Relaxed structures: Fm-3m Cu(111) on R-3 MnTiO3(0001)

4 cells of Cu(111) on 1 of MnTiO3(0001), with [01-1] along [1-210]; the film is strained by +1.3% and +1.3% in the plane and −0.8% along its normal. The learned potential PET-MAD placed the film on the substrate, for up to three pairs of terminations. DFT then relaxed up to 6 Å on each side of the interface, with the rest of the substrate held and the rest of the film rigid, and the same atoms of each slab alone.

The interface (Cu24Mn8O24Ti8), relaxed in r2SCAN+rVV10:
64
Lattice="5.113 0 0 -2.5565 4.428 0 0 0 43.2" pbc="T T F"
Mn 2.553 4.427 7.161
O 1.883 0.045 7.437
O 4.13 1.609 7.436
O 1.65 2.772 7.439
Ti -0.003 2.952 8.237
Ti 2.553 1.476 8.754
O 0.862 1.614 9.607
O -1.589 2.873 9.607
O 0.726 4.368 9.606
Mn 0 0.001 10.539
Mn 0 2.953 11.109
O 1.557 0.114 12.008
O 4.236 1.292 12.008
O 1.876 3.022 12.008
Ti 2.557 1.476 12.84
Ti 0 0 13.389
O 3.433 0.184 14.222
O 0.999 1.363 14.222
O 3.237 2.881 14.222
Mn 0 2.952 15.122
Mn 2.557 1.476 15.823
O -0.68 1.546 16.723
O 1.557 3.066 16.723
O -0.877 4.244 16.723
Ti 0 0 17.555
Ti 0 2.952 18.104
O 0.68 1.405 18.936
O -1.679 3.136 18.936
O 0.999 4.314 18.936
Mn 2.556 1.476 19.803
Mn -2.556 4.427 20.508
O 1.861 0.054 21.404
O 4.14 1.583 21.405
O 1.673 2.788 21.402
Ti 0.002 2.954 22.314
Ti 2.559 1.478 22.709
O 0.934 1.704 23.613
O -1.551 2.78 23.597
O 0.629 4.386 23.597
Mn 0.004 0.004 24.007
Cu 2.594 0.004 25.986
Cu 1.245 2.165 25.958
Cu 3.797 2.248 25.987
Cu 2.545 4.42 26.331
Cu 0.003 2.944 28.001
Cu 1.324 0.749 28.104
Cu 3.798 0.766 28.114
Cu 2.543 2.897 28.108
Cu 0.032 1.46 30.095
Cu 2.584 1.457 30.148
Cu -1.244 3.664 30.089
Cu 1.301 3.67 30.096
Cu -1.234 2.186 32.139
Cu 1.323 2.186 32.139
Cu -2.512 4.4 32.139
Cu 0.045 4.4 32.139
Cu 1.327 0.702 34.155
Cu 3.883 0.702 34.155
Cu 0.049 2.916 34.155
Cu 2.605 2.916 34.155
Cu 0.048 1.44 36.163
Cu 2.605 1.44 36.163
Cu -1.23 3.655 36.163
Cu 1.327 3.655 36.163

The strained slab of Fm-3m Cu(111) alone (Cu24), relaxed in r2SCAN+rVV10:
24
Lattice="5.113 0 0 -2.5565 4.428 0 0 0 24" pbc="T T F"
Cu 2.548 0.013 6.943
Cu 5.104 0.013 6.943
Cu 1.27 2.226 6.943
Cu 3.826 2.226 6.943
Cu 1.27 0.751 8.95
Cu 3.826 0.751 8.95
Cu -0.008 2.965 8.95
Cu 2.548 2.965 8.95
Cu 0.009 1.48 10.978
Cu 2.566 1.48 10.978
Cu -1.269 3.694 10.978
Cu 1.287 3.694 10.978
Cu 0.017 0.001 13.006
Cu 2.573 0.001 13.006
Cu -1.262 2.215 13.006
Cu 1.295 2.215 13.006
Cu 1.299 0.731 15.022
Cu 3.855 0.731 15.022
Cu 0.021 2.945 15.022
Cu 2.577 2.945 15.022
Cu 0.021 1.47 17.03
Cu 2.577 1.47 17.03
Cu -1.258 3.684 17.03
Cu 1.299 3.684 17.03
